Relaxed structures: amorphous As39Si11.5Te41.1Se8.4

A learned potential made each cell by melting and quenching, and set its density. DFT then relaxed only the atoms.

A cell of the glass (As32Se7Si9Te33), relaxed in r2SCAN-D3:
81
Lattice="13.7522 0 0 0 13.7522 0 0 0 13.7522" pbc="T T T"
As 11.056 10.829 0.122
As 0.42 13.292 0.1
As 10.874 0.785 0.179
Te 9.393 6.588 0.274
As 13.131 1.765 0.528
Si 5.63 4.458 0.725
Se 3.98 6.031 0.96
Te 0.182 9.585 1.06
As 7.631 9.877 1.32
Te 5.451 11.349 1.507
As 7.696 5.103 1.733
Te 3.345 1.048 1.896
As 5.649 2.361 2.009
Te 0.487 11.987 2.384
As 6.818 7.2 2.634
Te 10.562 7.15 2.787
As 4.471 6.77 3.248
As 11.296 3.383 3.281
As 2.125 3.988 3.478
Te 10.422 11.226 3.604
As 8.286 12.794 3.594
Te 11.742 0.741 3.658
Te 4.77 11.182 4.134
Te 8.856 3.076 4.23
As 4.493 4.47 4.153
Te 2.261 1.519 4.371
As 8.484 6.988 4.479
Si 9.479 0.717 4.791
Te 12.827 8.711 5.02
Te 0.804 5.374 5.252
As 8.031 9.305 5.316
As 12.472 3.733 5.481
As 6.814 12.166 5.47
Te 6.006 0.984 5.707
Si 11.393 10.627 5.878
As 5.906 8.299 6.099
Se 2.397 8.575 6.54
Te 10.879 5.471 6.555
Te 4.241 5.075 6.683
Se 12.923 12.118 6.778
As 6.653 6.127 7.014
As 9.545 13.741 7.076
Si 0.216 8.665 7.283
Te 9.638 9.632 7.402
Si 7.557 1.157 7.684
Te 11.387 1.607 7.89
Se 7.886 3.384 8.152
Se 3.324 12.554 8.242
Te 1.165 2.512 8.28
As 5.713 9.193 8.462
As 10.207 3.832 8.595
Si 3.342 8.826 8.628
As 13.543 10.627 8.625
Te 13.067 6.776 8.744
Te 3.888 2.551 9.124
Si 2.17 10.805 9.217
As 6.11 6.899 9.365
As 6.57 0.714 9.828
As 5.196 12.255 9.836
Se 2.951 7.015 9.961
Te 8.631 7.013 10.072
As 0.483 0.911 10.302
As 0.789 7.954 10.57
Te 8.989 13.627 10.585
Si 2.675 1.457 11.054
As 8.445 9.447 11.384
As 1.715 11.41 11.521
Te 5.308 9.638 11.642
Te 12.366 4.529 11.696
Te 10.021 2.167 11.79
Te 11.025 9.047 11.92
Te 3.787 13.031 12.038
Si 0.105 2.509 12.117
Te 6.015 3.713 12.105
Se 2.285 3.101 12.594
Te 0.342 6.485 12.686
As 12.045 12.74 12.655
As 7.098 8.325 13.168
Te 2.571 9.55 13.182
Te 6.507 1.307 13.467
Te 8.58 11.762 13.452

A cell of the glass (As30Se7Si9Te32), relaxed in r2SCAN-D3:
78
Lattice="13.5871 0 0 0 13.5871 0 0 0 13.5871" pbc="T T T"
Te 9.017 3.279 0.061
Te 1.917 3.62 0.504
Si 1.495 1.096 0.554
As 1.098 9.266 0.728
As 3.294 13.183 0.841
Te 11.646 8.822 0.875
Te 3.963 9.273 0.967
Te 6.987 12.565 1.039
As 7.611 8.843 1.151
As 7.93 5.366 1.361
Te 4.198 6.587 1.353
As 9.51 10.475 1.407
Te 13.046 4.357 1.624
As 13.26 0.905 2.095
Te 9.599 1.878 2.425
Te 0.292 11.933 2.616
As 10.002 5.447 2.75
Si 4.092 0.33 2.894
Te 5.378 2.529 3.015
Te 0.169 8.259 2.998
As 5.942 12.45 3.441
Te 1.663 4.079 3.91
As 4.732 6.602 3.965
As 5.739 8.829 4.133
As 8.891 3.744 4.18
Te 9.675 7.635 4.153
As 11.857 11.248 4.168
As 0.61 1.676 4.262
As 6.87 0.927 4.496
As 2.472 0.085 4.628
Te 3.225 8.552 4.788
Se 11.063 13.466 4.839
As 3.464 1.835 6.044
Te 10.741 3.292 5.989
As 8.248 6.574 6.079
Si 5.377 0.506 6.334
Si 6.839 8.501 6.261
As 4.665 11.807 6.311
As 8.186 10.438 6.421
Te 2.134 5.274 6.592
Te 12.916 10.861 6.576
Si 11.931 13.122 6.948
Se 12.016 6.877 7.068
Si 9.831 7.124 7.783
Si 2.314 0.845 7.87
Te 13.419 1.356 7.908
As 8.998 3.59 7.987
As 6.359 11.137 7.994
Te 5.371 8.675 8.308
Te 2.893 12.005 8.251
Te 6.622 1.185 8.411
Te 9.402 9.524 8.613
Te 9.974 13.102 8.601
As 4.982 3.219 8.689
Si 1.933 4.314 8.951
Se 1.273 7.918 9.071
As 12.723 6.803 9.383
Se 9.494 5.61 9.46
Te 10.223 2.04 9.737
As 2.898 2.247 9.71
Se 13.383 4.515 9.807
Te 3.499 5.938 10.224
As 12.859 10.635 10.606
Te 5.507 4.088 11.081
Si 1.037 9.073 11.086
Se 5.169 13.244 11.19
Te 2.82 10.692 11.478
Te 6.654 7.474 11.638
Te 10.776 9.295 11.554
Te 0.566 0.65 11.825
Te 11.44 4.268 12.747
Se 0.817 7.446 12.711
As 9.209 11.209 12.657
As 13.193 11.939 12.715
Te 10.887 13.21 12.676
As 6.228 9.742 12.858
As 5.247 0.659 13.179
As 8.649 7.07 13.291

A cell of the glass (As30Se6Si9Te32), relaxed in r2SCAN-D3:
77
Lattice="13.5268 0 0 0 13.5268 0 0 0 13.5268" pbc="T T T"
As 13.43 12.18 0
Se 9.841 1.268 0.154
As 5.331 4.274 0.211
As 11.049 5.114 0.659
Te 3.097 5.896 0.837
Te 4.055 8.522 0.893
As 13.394 0.668 1.457
As 13.464 9.063 1.46
As 1.364 11.057 1.676
Se 6.329 2.973 1.905
As 11.023 0.498 2.109
As 11.354 10.25 2.148
Te 4.703 12.923 2.152
Te 2.416 3.04 2.95
Te 9.868 4.259 2.855
Si 4.597 1.843 2.959
Te 7.258 12.593 3.088
Te 10.306 8.019 3.183
As 0.756 8.083 3.569
As 11.499 2.435 3.689
Se 5.826 9.389 3.831
As 3.518 6.662 3.909
Te 0.398 12.176 3.908
Te 6.049 5.805 4.155
Si 12.243 7.638 4.777
Si 0.769 9.963 5.056
As 6.292 11.29 5.177
Te 5.396 1.697 5.323
Te 9.623 1.713 5.412
As 2.598 4.811 5.351
Si 4.861 4.12 5.637
As 4.556 8.16 5.643
Te 11.992 5.492 6.008
Te 2.959 10.286 6.286
Te 8.502 10.212 6.395
As 12.46 9.323 6.466
Te 13.492 2.199 7.159
Te 7.715 6.423 7.255
Si 11.108 1.288 7.429
Se 7.574 0.234 7.606
As 0.773 8.177 7.719
Te 11.483 12.325 7.695
Te 3.3 6.237 7.828
As 5.312 4.533 7.931
As 6.841 8.746 7.974
Te 1.172 13.388 8.015
Si 8.97 12.143 8.084
Te 3.994 2.205 8.595
As 7.969 3.049 8.754
Te 13.014 6.118 8.84
As 9.211 5.251 9.173
As 9.846 1.603 9.47
Te 0.788 9.968 9.617
Te 10.74 7.779 9.727
Te 4.87 11.983 9.953
As 8.198 9.032 10.077
As 4.515 9.386 10.336
Si 8.742 11.322 10.28
Te 0.667 0.902 10.614
Te 11.335 3.477 10.609
As 4.751 3.522 10.663
As 7.157 2.845 11.1
Te 5.788 6.456 11.055
Si 7.931 5.102 11.195
As 12.197 9.432 11.244
As 10.797 11.538 11.527
As 2.605 6.483 11.683
Te 6.942 12.42 11.69
Te 0.026 6.369 11.834
As 6.45 8.912 11.823
As 2.752 8.968 12.119
Se 1.811 12.768 12.179
Te 3.54 2.613 12.793
Si 11.197 2.986 13.082
Te 8.745 6.108 13.356
Se 13.416 2.522 13.485
Te 9.792 10.071 13.497

A cell of the glass (As32Se7Si9Te33), relaxed in r2SCAN-D3:
81
Lattice="13.7522 0 0 0 13.7522 0 0 0 13.7522" pbc="T T T"
As 11.776 11.572 0.116
Si 13.528 13.132 0.159
Te 4.787 3.581 0.317
Se 12.483 1.408 0.548
Si 5.898 1.391 0.875
Se 8.208 1.527 1.008
Te 13.205 6.264 1.38
Te 8.475 9.227 1.558
Te 4.385 10.292 1.888
Te 1.507 12.754 2.002
As 5.437 6.937 2.195
Te 7.084 11.507 2.516
As 5.661 4.519 2.606
As 3.089 7.647 2.598
Te 9.341 5.287 2.84
As 10.762 9.951 2.868
Se 2.064 5.386 3.142
As 3.036 2.132 3.165
Te 5.389 0.741 3.315
As 0.55 10.65 3.279
Te 9.866 12.351 3.333
As 11.863 5.329 3.472
Si 8.534 7.587 3.605
As 13.678 0.506 3.74
As 3.808 4.201 4.249
As 6.415 7.068 4.497
Te 8.851 1.685 4.758
As 2.581 10.862 4.76
As 12.923 12.102 4.819
As 10.04 8.772 4.979
Se 1.783 1.277 5.069
As 3.17 8.514 5.126
As 5.527 9.278 5.207
Si 11.527 6.918 5.263
Te 11.514 2.155 5.48
Te 13.617 7.752 6.399
As 7.558 11.648 6.455
As 9.681 12.934 6.554
Te 0.838 11.398 6.716
As 1.134 5.464 6.823
Te 10.187 5.506 6.912
As 5.71 1.333 6.952
As 7.924 2.431 7.157
Se 4.797 6.262 7.313
Si 5.561 8.424 7.421
Te 4.009 11.864 7.865
Te 10.801 10.937 8.019
As 6.351 13.019 8.142
As 11.115 2.15 8.175
As 7.773 8.11 8.22
Si 2.755 6.462 8.309
Si 8.369 10.423 8.324
Te 13.023 0.341 8.486
As 9.122 0.761 8.509
As 13.492 4.379 8.557
Te 2.49 1.531 8.834
Te 2.095 8.788 9.052
As 4.558 9.661 9.225
As 10.458 6.704 9.281
Te 5.16 2.031 9.423
Se 7.147 4.962 9.769
Si 1.563 3.643 9.91
As 9.478 4.622 10.23
Se 3.123 5.243 10.216
Te 12.823 6.176 10.3
Te 6.87 7.364 10.594
Te 12.262 10.074 10.685
Te 7.504 10.66 10.712
Si 12.862 0.122 11.002
As 11.114 12.273 11.543
Te 1.274 12.983 11.906
As 12.37 2.27 12.038
Te 1.026 3.262 12.325
Te 7.961 12.857 12.322
Te 8.798 2.227 12.367
Te 9.447 4.979 12.83
Te 5.214 13.566 12.782
Te 3.863 9.601 12.969
As 13.239 9.708 13.17
Te 2.966 7.069 13.405
Te 11.521 7.767 13.587

A cell of the glass (As32Se7Si10Te34), relaxed in r2SCAN-D3:
83
Lattice="13.8648 0 0 0 13.8648 0 0 0 13.8648" pbc="T T T"
As 8.517 11.632 0.065
As 9.004 4.25 0.29
As 13.591 0.804 0.908
Te 1.956 3.596 0.913
As 4.691 7.302 1.011
Se 8.419 2.177 1.372
Se 10.359 8.573 1.444
As 4.662 0.952 1.499
Te 11.162 4.809 1.686
Si 8.106 8.464 1.835
Te 10.233 12.523 1.774
Te 7.135 10.748 2.143
Te 3.327 12.781 2.316
Te 5.069 5.129 2.456
Se 0.149 6.201 2.827
Te 13.51 8.667 2.958
Te 11.254 1.799 3.702
As 7.783 7.007 3.697
Te 6.862 0.278 4.014
As 13.549 3.01 4.119
As 10.518 5.066 4.24
Te 1.999 9.412 4.239
Te 13.348 12.395 4.57
As 4.432 6.495 4.686
Te 10.117 7.691 4.679
As 12.919 5.304 4.831
Te 4.641 12.631 4.792
Te 3.297 2.812 4.908
As 6.082 8.392 4.86
As 1.793 0.821 5.715
As 12.048 0.373 5.918
As 8.118 10.75 5.975
Te 8.627 13.331 5.97
Se 6.849 3.774 6.089
Te 1.994 7.402 6.063
As 13.716 2.153 6.437
Si 5.649 5.666 6.587
As 0.159 11.2 6.841
Si 4.83 2.964 6.896
As 6.918 7.582 7.104
As 2.578 11.654 7.191
Te 10.075 9.94 7.508
As 6.227 11.234 7.521
Te 13.634 8.284 7.765
As 2.396 0.164 8.054
Te 4.995 0.817 8.126
Se 4.258 4.818 8.176
Si 5.715 9.104 8.56
Te 13.146 13.072 8.573
As 11.021 5.116 8.844
As 3.456 8.513 9.211
Te 8.284 1.974 9.41
Te 0.846 6.279 9.422
Si 2.603 10.73 9.378
Te 9.859 11.964 9.374
As 7.267 11.86 9.73
As 10.224 7.21 9.962
Si 9.379 4.055 10.231
Te 7.866 6.078 10.241
Te 2.264 3.06 10.494
As 12.81 4.889 10.539
As 7.081 9.509 10.497
Te 0.272 10.741 10.47
Se 12.592 1.233 10.621
Te 4.06 12.111 10.898
Si 3.644 8.632 11.59
As 4.282 1.864 11.686
As 9.082 1.053 11.792
Si 0.514 1.779 11.84
Te 11.548 6.552 12.188
As 5.406 10.125 12.206
As 10.34 3.165 12.26
Te 1.437 9.314 12.614
Te 3.533 6.331 12.706
Te 5.885 3.686 12.779
Te 9.962 9.553 12.952
As 1.434 13.842 13.124
Si 7.329 1.648 13.298
Te 11.667 13.474 13.438
Te 7.003 7.512 13.628
Si 3.054 1.585 13.723
As 13.506 3.047 13.677
Se 6.027 13.679 13.66

A cell of the glass (As32Se7Si9Te34), relaxed in r2SCAN-D3:
82
Lattice="13.8196 0 0 0 13.8196 0 0 0 13.8196" pbc="T T T"
Te 11.285 5.758 0.227
As 3.174 8.094 0.333
Te 1.7 10.219 0.677
As 0.021 3.323 0.858
Te 9.371 0.048 1.211
Te 7.443 11.246 1.511
Te 1.674 1.315 1.6
Te 11.692 10.1 1.592
As 6.717 2.999 1.66
As 1.201 5.347 1.835
Te 3.789 11.521 1.895
Te 13.545 13.194 1.944
Se 4.382 3.356 2.199
As 6.313 8.88 2.221
Te 12.154 2.747 2.774
Si 9.466 10.474 2.82
As 11.141 5.178 2.851
Te 3.211 7.509 2.953
Se 7.585 4.735 3.108
Te 13.331 6.423 3.486
Si 8.678 13.756 3.582
Te 8.445 8.319 3.718
As 4.488 9.679 3.695
Te 6.147 0.051 3.886
Te 13.189 9.976 3.954
As 0.715 12.274 4.173
As 10.21 12.096 4.375
Si 4.371 3.528 4.473
Te 1.841 3.462 4.614
Te 9.606 1.811 5.008
Si 7.688 3.444 5.025
Se 5.036 5.516 5.447
As 5.836 2.039 5.623
Te 13.351 13.806 5.999
Te 6.911 10.323 6.21
As 1.513 5.436 6.342
Si 9.319 11.14 6.329
Te 10.842 5.502 6.48
Se 2.237 9.237 6.547
Te 12.249 3.089 6.648
As 0.044 8.23 6.946
Si 8.544 4.497 6.963
As 10.422 9.153 7.067
As 3.709 5.647 7.464
As 12.569 10.263 7.616
As 2.064 2.022 7.671
As 2.957 12.394 7.727
Se 7.364 6.2 7.92
Se 9.559 12.779 7.91
As 0.466 3.867 8.05
As 0.517 12.722 8.197
Se 8.596 2.613 8.253
As 6.144 11.655 8.344
As 2.667 10.191 8.741
Te 3.857 3.475 8.932
As 9.138 9.161 9.173
As 5.082 9.659 9.319
Si 8.335 11.402 9.261
Te 0.215 7.392 9.43
As 1.236 0.819 9.644
As 3.486 13.614 9.836
As 12.987 9.767 10.012
Si 8.029 5.707 10.067
As 11.738 2.116 10.369
As 7.662 3.334 10.399
Te 10.549 5.844 10.425
Te 13.663 3.858 10.743
Te 4.441 6.446 10.905
As 10.816 9.127 10.968
Si 9.942 3.534 11.166
As 6.886 7.411 11.329
Te 8.329 12.168 11.633
Te 5.027 10.764 11.731
Te 2.569 12.037 11.75
Te 12.896 12.38 11.709
As 10.594 11.137 12.398
Te 11.841 0.951 12.73
Te 4.068 4.869 13.106
As 6.653 4.246 13.264
Te 0.894 6.874 13.499
Te 9.913 3.366 13.721
Te 7.523 6.662 13.683
